Relaxed structures: I41/amd Sn(110) on Cmcm V2B3(111)

6 cells of Sn(110) on 2 of V2B3(111), with [1-1-1] along [10-1]; the film is strained by +3.5% and −4.3% in the plane and +0.8% along its normal. The learned potential PET-MAD placed the film on the substrate, for up to three pairs of terminations. DFT then relaxed up to 6 Å on each side of the interface, with the rest of the substrate held and the rest of the film rigid, and the same atoms of each slab alone.

The interface (B60Sn36V40), relaxed in r2SCAN+rVV10:
136
Lattice="4.2346 0 0 2.0804 18.4497 0 0 0 35.84" pbc="T T F"
B 0.35 1.733 6.805
B 3.508 10.958 6.805
V 2.385 2.532 7.046
B 4.574 3.371 7.008
V 5.542 11.756 7.046
B 3.497 12.596 7.008
B 3.466 0.675 7.504
B 2.389 9.9 7.504
B 2.45 8.228 7.552
B 5.607 17.453 7.552
V 4.498 9.149 7.735
V 3.421 18.374 7.735
B 3.487 4.262 7.993
B 2.41 13.487 7.993
V 1.365 4.86 8.239
V 4.523 14.085 8.239
B 1.356 7.185 8.324
B 4.513 16.41 8.324
V 3.471 6.541 8.424
V 2.394 15.766 8.424
B 2.499 1.451 8.882
B 1.421 10.675 8.882
V 0.366 2.308 9.026
V 3.523 11.533 9.026
B 2.494 3.181 9.079
B 1.417 12.405 9.079
B 4.598 7.985 9.609
B 3.521 17.21 9.609
B 1.438 0.477 9.828
V 2.477 8.856 9.753
B 4.595 9.702 9.828
V 5.635 18.081 9.753
B 1.439 3.981 10.223
B 4.596 13.206 10.223
V 3.56 4.656 10.29
V 2.483 13.881 10.29
V 1.44 6.278 10.471
V 4.598 15.503 10.471
B 3.554 6.946 10.556
B 2.477 16.171 10.556
B 0.407 1.219 10.983
B 3.565 10.444 10.983
V 2.53 2.067 11.083
V 1.453 11.292 11.083
B 0.406 2.933 11.176
B 3.564 12.158 11.176
B 2.527 7.75 11.72
B 5.684 16.975 11.72
V 4.644 8.607 11.819
V 3.567 17.832 11.819
B 3.604 0.238 11.918
B 2.527 9.463 11.918
B 3.608 3.748 12.321
B 2.529 12.973 12.323
V 1.496 4.408 12.393
V 4.653 13.633 12.403
V 3.61 6.036 12.58
V 2.53 15.262 12.573
B 1.486 6.695 12.657
B 4.639 15.923 12.653
B 2.569 0.971 13.072
B 1.493 10.195 13.082
V 0.454 1.826 13.175
V 3.61 11.055 13.187
B 2.574 2.689 13.266
B 1.496 11.916 13.279
B 4.687 7.502 13.835
B 3.607 16.735 13.829
V 2.565 8.363 13.928
V 5.719 17.596 13.915
B 1.516 -0.001 14.028
B 4.677 9.22 14.041
B 1.534 3.481 14.426
B 4.685 12.713 14.443
V 3.668 4.168 14.484
V 2.583 13.402 14.497
V 1.538 5.777 14.684
V 4.685 15.011 14.669
B 3.635 6.464 14.785
B 2.546 15.712 14.768
V 2.644 1.588 15.198
V 1.564 10.815 15.213
B 0.509 0.722 15.259
B 3.669 9.946 15.275
B 0.526 2.42 15.439
B 3.678 11.654 15.459
V 4.736 8.078 15.977
V 3.643 17.329 15.96
B 2.63 7.268 16.101
B 2.601 8.966 16.143
B 5.752 16.53 16.059
B 5.739 18.228 16.15
B 3.716 3.258 16.5
B 2.599 12.488 16.492
V 1.631 3.871 16.573
V 4.757 13.149 16.61
V 3.718 5.463 16.736
V 2.613 14.759 16.715
B 1.571 6.127 16.842
B 4.707 15.385 16.825
Sn 2.49 1.341 17.928
Sn 1.244 10.257 17.879
Sn 2.569 16.624 18.621
Sn 4.459 7.3 18.707
Sn 2.986 13.191 18.82
Sn 2.247 4.872 19.057
Sn 0.35 0.887 19.905
Sn 3.331 10.39 19.949
Sn 2.326 7.605 20.853
Sn 4.479 16.13 20.855
Sn 4.385 3.754 20.985
Sn 5.263 13.169 21.016
Sn 5.5 18.171 22.73
Sn 2.367 2.56 22.805
Sn 4.475 8.812 22.825
Sn 3.362 11.71 22.806
Sn 2.46 15.098 22.801
Sn 1.307 5.696 22.91
Sn 4.494 2.567 24.928
Sn 3.429 5.642 24.928
Sn 2.364 8.717 24.928
Sn 5.534 11.791 24.928
Sn 4.469 14.866 24.928
Sn 3.404 17.941 24.928
Sn 2.915 1.027 27.006
Sn 1.851 4.101 27.006
Sn 5.02 7.176 27.006
Sn 3.956 10.251 27.006
Sn 2.891 13.326 27.006
Sn 6.061 16.401 27.006
Sn 0.798 1.035 29.079
Sn 3.968 4.11 29.079
Sn 2.903 7.185 29.079
Sn 1.838 10.26 29.079
Sn 5.008 13.335 29.079
Sn 3.943 16.41 29.079

The strained slab of I41/amd Sn(110) alone (Sn36), relaxed in r2SCAN+rVV10:
36
Lattice="4.2346 0 0 2.0804 18.4497 0 0 0 24" pbc="T T F"
Sn 3.242 1.675 6.779
Sn 2.178 4.748 6.779
Sn 1.113 7.825 6.78
Sn 4.284 10.898 6.78
Sn 3.218 13.974 6.78
Sn 2.153 17.047 6.778
Sn 1.203 0.793 8.759
Sn 4.374 3.869 8.76
Sn 3.309 6.943 8.759
Sn 2.245 10.02 8.762
Sn 5.414 13.093 8.761
Sn 4.349 16.17 8.76
Sn 2.46 2.892 10.907
Sn 1.396 5.968 10.908
Sn 4.566 9.041 10.908
Sn 3.501 12.118 10.909
Sn 2.436 15.192 10.908
Sn 5.605 18.268 10.908
Sn 0.358 2.547 13.023
Sn 3.528 5.622 13.023
Sn 2.463 8.697 13.023
Sn 1.399 11.772 13.023
Sn 4.568 14.847 13.023
Sn 3.504 17.922 13.023
Sn 3.015 1.007 15.102
Sn 1.95 4.082 15.102
Sn 0.885 7.157 15.102
Sn 4.055 10.232 15.102
Sn 2.99 13.307 15.102
Sn 1.925 16.382 15.102
Sn 0.897 1.016 17.174
Sn 4.067 4.091 17.174
Sn 3.002 7.166 17.174
Sn 1.938 10.241 17.174
Sn 5.107 13.316 17.174
Sn 4.043 16.39 17.174

The interface (B60Sn36V40), relaxed in r2SCAN+rVV10:
136
Lattice="4.2346 0 0 2.0804 18.4497 0 0 0 35.84" pbc="T T F"
B 2.465 8.271 6.931
B 5.623 17.496 6.931
B 3.552 0.688 7.102
B 2.475 9.913 7.102
V 4.509 9.077 7.163
V 3.432 18.302 7.163
B 3.519 4.312 7.517
B 2.442 13.537 7.517
V 1.351 4.916 7.665
B 1.377 7.193 7.692
V 4.508 14.141 7.665
B 4.534 16.417 7.692
V 3.492 6.535 7.801
V 2.415 15.76 7.801
B 2.445 1.502 8.076
B 1.368 10.727 8.076
B 2.454 3.2 8.289
B 5.611 12.424 8.289
V 0.326 2.304 8.373
V 3.483 11.529 8.373
B 4.612 7.993 9.001
B 3.535 17.218 9.001
V 2.482 8.857 9.14
V 5.64 18.082 9.14
B 1.461 0.499 9.194
B 4.618 9.724 9.194
B 1.448 3.96 9.583
B 4.606 13.185 9.583
V 3.553 4.654 9.682
V 2.476 13.879 9.682
V 1.443 6.272 9.843
V 4.6 15.497 9.843
B 3.558 6.95 9.932
B 2.481 16.175 9.932
B 0.398 1.225 10.329
B 3.556 10.45 10.329
V 2.522 2.077 10.427
V 1.445 11.302 10.427
B 0.396 2.933 10.521
B 3.554 12.158 10.521
B 2.524 7.753 11.096
B 5.681 16.977 11.096
V 4.646 8.616 11.2
V 3.569 17.841 11.2
B 3.603 0.242 11.292
B 2.526 9.467 11.292
B 3.604 3.745 11.684
B 2.527 12.97 11.684
V 1.487 4.403 11.76
V 4.644 13.628 11.76
V 3.602 6.035 11.948
V 2.526 15.258 11.936
B 1.481 6.698 12.026
B 4.643 15.914 12.018
B 2.559 0.986 12.427
B 1.479 10.207 12.431
V 0.439 1.839 12.534
V 3.596 11.06 12.528
B 2.558 2.694 12.631
B 1.48 11.918 12.623
B 4.679 7.504 13.201
B 3.606 16.727 13.174
V 2.559 8.363 13.292
V 5.722 17.585 13.271
B 4.674 9.221 13.394
B 3.601 18.446 13.367
B 1.518 3.498 13.82
B 4.677 12.731 13.803
V 3.636 4.16 13.904
V 2.563 13.393 13.876
V 1.519 5.786 14.035
V 4.687 15.015 14.031
B 3.625 6.464 14.137
B 2.562 15.681 14.122
B 0.465 0.725 14.514
B 3.609 9.955 14.531
V 2.596 1.573 14.616
V 1.512 10.821 14.6
B 3.626 11.684 14.73
B 0.474 2.445 14.762
V 4.726 8.133 15.349
B 5.781 16.474 15.33
V 3.663 17.35 15.28
B 2.62 7.258 15.376
B 5.774 18.159 15.521
B 2.599 8.946 15.598
B 2.581 12.489 15.947
B 3.683 3.216 16.046
V 1.562 3.883 16.023
V 4.725 13.156 15.986
V 3.664 5.524 16.117
B 1.529 6.193 16.139
V 2.636 14.803 16.141
B 4.725 15.436 16.201
B 2.632 0.424 16.626
V 0.52 1.268 16.609
B 1.521 9.746 16.632
V 3.655 10.574 16.594
B 2.644 2.095 16.837
B 1.539 11.398 16.807
Sn 3.446 17.068 18.007
Sn 1.271 5.701 18.322
Sn 4.252 8.777 18.471
Sn 3.308 12.475 18.488
Sn 5.445 14.735 18.518
Sn 1.444 2.813 18.835
Sn 3.527 0.496 19.116
Sn 3.279 6.374 20.324
Sn 1.961 9.199 20.662
Sn 5.284 12.093 20.718
Sn 3.582 15.709 20.93
Sn 3.603 3.325 20.973
Sn 5.678 16.924 22.588
Sn 1.529 4.739 22.735
Sn 4.796 7.561 22.734
Sn 3.664 10.584 22.708
Sn 2.622 13.53 22.703
Sn 2.682 1.228 22.788
Sn 0.525 1.391 24.818
Sn 3.695 4.465 24.818
Sn 2.63 7.54 24.818
Sn 1.565 10.615 24.818
Sn 4.735 13.69 24.818
Sn 3.67 16.765 24.818
Sn 2.116 2.925 26.896
Sn 1.052 6 26.896
Sn 4.221 9.075 26.896
Sn 3.157 12.15 26.896
Sn 2.092 15.225 26.896
Sn 5.262 18.3 26.896
Sn 4.234 2.934 28.969
Sn 3.169 6.009 28.969
Sn 2.104 9.084 28.969
Sn 5.274 12.159 28.969
Sn 4.209 15.234 28.969
Sn 3.144 18.309 28.969

The interface (B60Sn36V40), relaxed in r2SCAN+rVV10:
136
Lattice="4.2346 0 0 2.0804 18.4497 0 0 0 35.84" pbc="T T F"
B 3.54 4.279 6.91
B 2.463 13.504 6.91
V 1.37 4.916 7.067
V 4.528 14.141 7.067
V 3.477 6.466 7.243
B 1.406 7.122 7.232
V 2.4 15.691 7.243
B 4.564 16.347 7.232
B 2.53 1.464 7.641
B 2.466 3.137 7.619
B 1.453 10.689 7.641
B 5.624 12.362 7.619
V 0.327 2.367 7.832
V 3.484 11.592 7.832
B 4.569 8.017 8.242
B 3.492 17.242 8.242
B 1.4 0.497 8.407
B 4.558 9.722 8.407
V 2.437 8.862 8.516
V 5.594 18.087 8.516
B 1.455 3.959 8.983
B 4.613 13.184 8.983
V 3.554 4.658 9.084
V 2.477 13.883 9.084
V 1.431 6.266 9.265
B 3.563 6.972 9.324
V 4.588 15.491 9.265
B 2.486 16.196 9.324
B 0.412 1.213 9.704
B 3.57 10.437 9.704
V 2.52 2.072 9.847
V 1.443 11.297 9.847
B 0.401 2.928 9.925
B 3.558 12.153 9.925
B 2.51 7.759 10.468
B 5.667 16.983 10.468
V 4.635 8.615 10.57
V 3.558 17.84 10.57
B 3.592 0.244 10.657
B 2.515 9.469 10.657
B 3.6 3.741 11.084
B 2.523 12.965 11.084
V 1.481 4.409 11.162
V 4.638 13.633 11.162
V 3.596 6.037 11.347
V 2.518 15.262 11.347
B 1.481 6.705 11.422
B 4.638 15.929 11.422
B 2.564 0.976 11.819
B 1.487 10.201 11.819
V 0.446 1.832 11.918
V 3.604 11.057 11.918
B 2.558 2.689 12.021
B 1.48 11.914 12.024
B 4.672 7.512 12.568
B 3.589 16.737 12.569
V 2.556 8.368 12.662
V 5.711 17.592 12.659
B 4.674 9.222 12.755
B 3.592 18.447 12.752
B 1.525 3.498 13.199
B 4.681 12.723 13.197
V 3.643 4.155 13.273
V 2.562 13.386 13.271
V 1.521 5.793 13.444
B 3.639 6.457 13.523
V 4.664 15.017 13.455
B 2.548 15.676 13.534
B 0.479 0.744 13.909
B 3.636 9.961 13.907
V 2.602 1.599 14.005
V 1.529 10.814 14.007
B 0.481 2.46 14.146
B 3.64 11.676 14.122
B 2.595 7.269 14.664
V 4.714 8.133 14.745
B 5.73 16.479 14.677
V 3.627 17.351 14.733
B 5.729 18.207 14.839
B 2.58 8.988 14.865
B 2.594 12.459 15.31
B 3.725 3.262 15.424
V 1.607 3.908 15.367
V 4.728 13.122 15.367
V 3.693 5.581 15.53
B 1.547 6.215 15.633
V 2.603 14.787 15.557
B 4.713 15.415 15.761
V 0.538 1.284 16.034
V 3.695 10.508 16.027
B 2.648 0.517 16.09
B 2.677 2.186 16.205
B 1.581 9.73 16.162
B 1.533 11.406 16.197
V 2.641 7.905 16.728
V 5.776 17.158 16.728
B 4.746 7.041 16.782
B 3.651 16.31 16.758
B 3.641 17.959 16.945
B 4.745 8.684 16.957
Sn 2.93 12.684 17.727
Sn 2.065 5.491 17.911
Sn 1.458 2.681 18.29
Sn 2.001 15.354 18.607
Sn 3.834 9.807 18.814
Sn 3.17 0.115 18.952
Sn 3.756 2.889 20.479
Sn 1.79 8.675 20.494
Sn 4.07 14.826 20.616
Sn 5.189 11.931 20.651
Sn 3.022 5.875 20.817
Sn 3.125 18.083 21.027
Sn 3.212 10.689 22.566
Sn 2.161 1.718 22.747
Sn 1.124 4.602 22.673
Sn 5.364 16.684 22.68
Sn 4.287 7.788 22.805
Sn 2.227 13.784 22.759
Sn 4.324 1.412 24.842
Sn 3.259 4.487 24.842
Sn 2.194 7.562 24.842
Sn 5.364 10.636 24.842
Sn 4.299 13.711 24.842
Sn 3.234 16.786 24.842
Sn 1.681 2.947 26.921
Sn 4.85 6.021 26.921
Sn 3.786 9.096 26.921
Sn 2.721 12.171 26.921
Sn 5.891 15.246 26.921
Sn 4.826 18.321 26.921
Sn 3.798 2.955 28.993
Sn 2.733 6.03 28.993
Sn 1.668 9.105 28.993
Sn 4.838 12.18 28.993
Sn 3.773 15.255 28.993
Sn 2.709 18.33 28.993
